Relaxed structures: Fm-3m Ca(111) on R-3m RbSmS2(10-14)

12 cells of Ca(111) on 4 of RbSmS2(10-14), with [3-2-1] along [3-2-1-1]; the film is strained by −2.4% and −4.8% in the plane and +0.6% along its normal. The learned potential PET-MAD placed the film on the substrate, for up to three pairs of terminations. DFT then relaxed up to 6 Å on each side of the interface, with the rest of the substrate held and the rest of the film rigid, and the same atoms of each slab alone.

The interface (Ca48Rb24S48Sm24), relaxed in r2SCAN+rVV10:
144
Lattice="4.1383 9.0048 0 -12.4148 9.0048 0 0 0 40.96" pbc="T T F"
S 0.002 2.267 6.639
Rb -10.341 8.538 6.618
Rb -6.202 8.538 6.618
Rb -2.064 8.538 6.618
Rb 2.074 8.538 6.618
S -8.274 11.272 6.639
S -4.136 11.272 6.639
S 0.002 11.272 6.639
Sm -2.07 3.978 7.06
S -4.136 5.889 7.055
S 0.002 5.889 7.055
Sm -10.347 12.982 7.06
Sm -6.208 12.982 7.06
Sm -2.07 12.982 7.06
S -8.275 14.894 7.055
S -4.136 14.894 7.055
S -2.068 4.085 9.687
S -10.345 13.09 9.687
S -6.207 13.09 9.687
S -2.068 13.09 9.687
Rb 0.001 1.409 9.794
Sm -4.139 5.984 9.803
Sm -0.001 5.984 9.803
Rb -8.275 10.414 9.794
Rb -4.137 10.414 9.794
Rb 0.001 10.414 9.794
Sm -8.277 14.988 9.803
Sm -4.139 14.988 9.803
S -10.346 7.82 10.02
S -6.208 7.82 10.02
S -2.07 7.82 10.02
S 2.069 7.82 10.02
S -4.138 5.892 12.571
S 0 5.892 12.571
S -8.277 14.896 12.571
S -4.138 14.896 12.571
Rb -2.069 3.299 12.784
Sm -10.346 7.802 12.784
Sm -6.207 7.802 12.784
Sm -2.069 7.802 12.784
Sm 2.069 7.802 12.784
Rb -10.346 12.304 12.784
Rb -6.207 12.304 12.784
Rb -2.069 12.304 12.784
S 0 0.707 12.998
S -8.277 9.712 12.998
S -4.138 9.712 12.998
S 0 9.712 12.998
S -10.346 7.793 15.608
S -6.207 7.793 15.608
S -2.069 7.793 15.608
S 2.069 7.793 15.608
Sm 0 0.699 15.822
Rb -4.138 5.201 15.822
Rb 0 5.201 15.822
Sm -8.277 9.704 15.822
Sm -4.138 9.704 15.822
Sm 0 9.704 15.822
Rb -8.277 14.206 15.822
Rb -4.138 14.206 15.822
S -2.069 2.609 16.035
S -10.346 11.614 16.035
S -6.207 11.614 16.035
S -2.069 11.614 16.035
S 0.003 9.636 18.628
S -8.265 9.651 18.644
S -4.145 9.654 18.628
S -0.003 0.624 18.661
Sm -2.073 2.549 18.829
Rb -6.189 7.082 18.824
Rb -2.072 7.052 18.751
Rb 2.062 7.072 18.804
Sm -2.061 11.544 18.829
Sm -6.198 11.564 18.842
Rb -6.208 16.08 18.841
Sm -10.353 11.541 18.851
S -4.155 4.471 18.981
S 0.011 4.47 19.049
S -4.12 13.503 19.018
S -8.282 13.49 19.086
S -2.119 2.524 21.691
Sm -4.131 4.5 21.693
Rb -8.267 8.945 21.718
Rb 0.04 8.924 21.684
Rb -4.128 8.952 21.682
S -10.365 11.495 21.746
S -2.04 11.53 21.748
Sm -4.075 13.464 21.726
Sm -0.063 4.396 21.776
S -6.145 11.539 21.767
Sm -8.283 13.315 21.812
Rb -8.294 17.931 21.815
S -2.05 6.36 21.952
S -6.222 6.359 22.4
S -6.241 15.154 22.577
S 2.081 6.099 22.872
Ca -2.471 2.73 24.587
Ca -2.047 10.541 24.564
Ca -2.271 6.441 24.704
Ca -5.519 12.311 24.697
Ca -5.92 4.979 24.888
Ca -8.953 7.043 24.867
Ca -8.128 14.989 24.895
Ca -8.639 10.909 24.969
Ca 1.158 4.336 25.107
Ca 1.209 7.928 25.056
Ca -5.522 8.542 25.111
Ca -11.966 9.69 25.445
Ca -1.333 4.522 27.984
Ca -1.14 8.292 27.972
Ca -4.186 10.553 28.017
Ca -0.662 12.006 28.016
Ca -7.326 12.808 28.018
Ca -3.849 14.238 28.035
Ca -7.642 9.005 28.086
Ca -4.526 6.708 28.166
Ca 2.341 9.806 28.227
Ca -6.907 16.517 28.206
Ca 2.065 6.103 28.257
Ca -10.685 11.33 28.35
Ca -0.46 2.566 31.373
Ca -3.564 4.817 31.373
Ca -0.115 6.318 31.373
Ca -6.668 7.068 31.373
Ca 3.333 7.819 31.373
Ca -3.219 8.569 31.373
Ca -9.771 9.319 31.373
Ca 0.229 10.07 31.373
Ca -6.323 10.82 31.373
Ca -2.874 12.321 31.373
Ca -9.427 13.072 31.373
Ca -5.978 14.572 31.373
Ca -2.606 2.865 34.528
Ca 0.843 4.365 34.528
Ca -5.71 5.116 34.528
Ca -2.261 6.617 34.528
Ca -8.813 7.367 34.528
Ca 1.187 8.118 34.528
Ca -5.365 8.868 34.528
Ca -11.917 9.618 34.528
Ca -1.916 10.369 34.528
Ca -8.469 11.119 34.528
Ca -5.02 12.62 34.528
Ca -8.124 14.871 34.528

The strained slab of Fm-3m Ca(111) alone (Ca48), relaxed in r2SCAN+rVV10:
48
Lattice="4.1383 9.0048 0 -12.4148 9.0048 0 0 0 23.04" pbc="T T F"
Ca -8.562 10.962 6.746
Ca -2.705 2.71 6.763
Ca 0.746 4.21 6.757
Ca -5.806 4.963 6.756
Ca -2.357 6.463 6.759
Ca -8.911 7.211 6.762
Ca 1.092 7.964 6.755
Ca -5.46 8.713 6.76
Ca -12.013 9.465 6.772
Ca -2.013 10.216 6.763
Ca -5.117 12.464 6.759
Ca -8.22 14.717 6.755
Ca -1.39 4.526 9.921
Ca 2.056 6.025 9.917
Ca -4.496 6.778 9.919
Ca -1.045 8.277 9.921
Ca -7.602 9.029 9.918
Ca 2.4 9.78 9.924
Ca -4.151 10.527 9.922
Ca -10.704 11.277 9.918
Ca -0.701 12.03 9.923
Ca -7.256 12.78 9.919
Ca -3.804 14.28 9.922
Ca -6.911 16.529 9.924
Ca -0.436 2.57 13.138
Ca -3.539 4.821 13.138
Ca -0.091 6.322 13.138
Ca -6.643 7.072 13.138
Ca 3.358 7.822 13.138
Ca -3.194 8.573 13.138
Ca -9.747 9.323 13.138
Ca 0.254 10.074 13.138
Ca -6.298 10.824 13.138
Ca -2.85 12.325 13.138
Ca -9.402 13.075 13.138
Ca -5.953 14.576 13.138
Ca -2.581 2.868 16.294
Ca 0.867 4.369 16.294
Ca -5.685 5.119 16.294
Ca -2.236 6.62 16.294
Ca -8.789 7.371 16.294
Ca 1.212 8.121 16.294
Ca -5.34 8.872 16.294
Ca -11.892 9.622 16.294
Ca -1.891 10.372 16.294
Ca -8.444 11.123 16.294
Ca -4.995 12.624 16.294
Ca -8.099 14.875 16.294
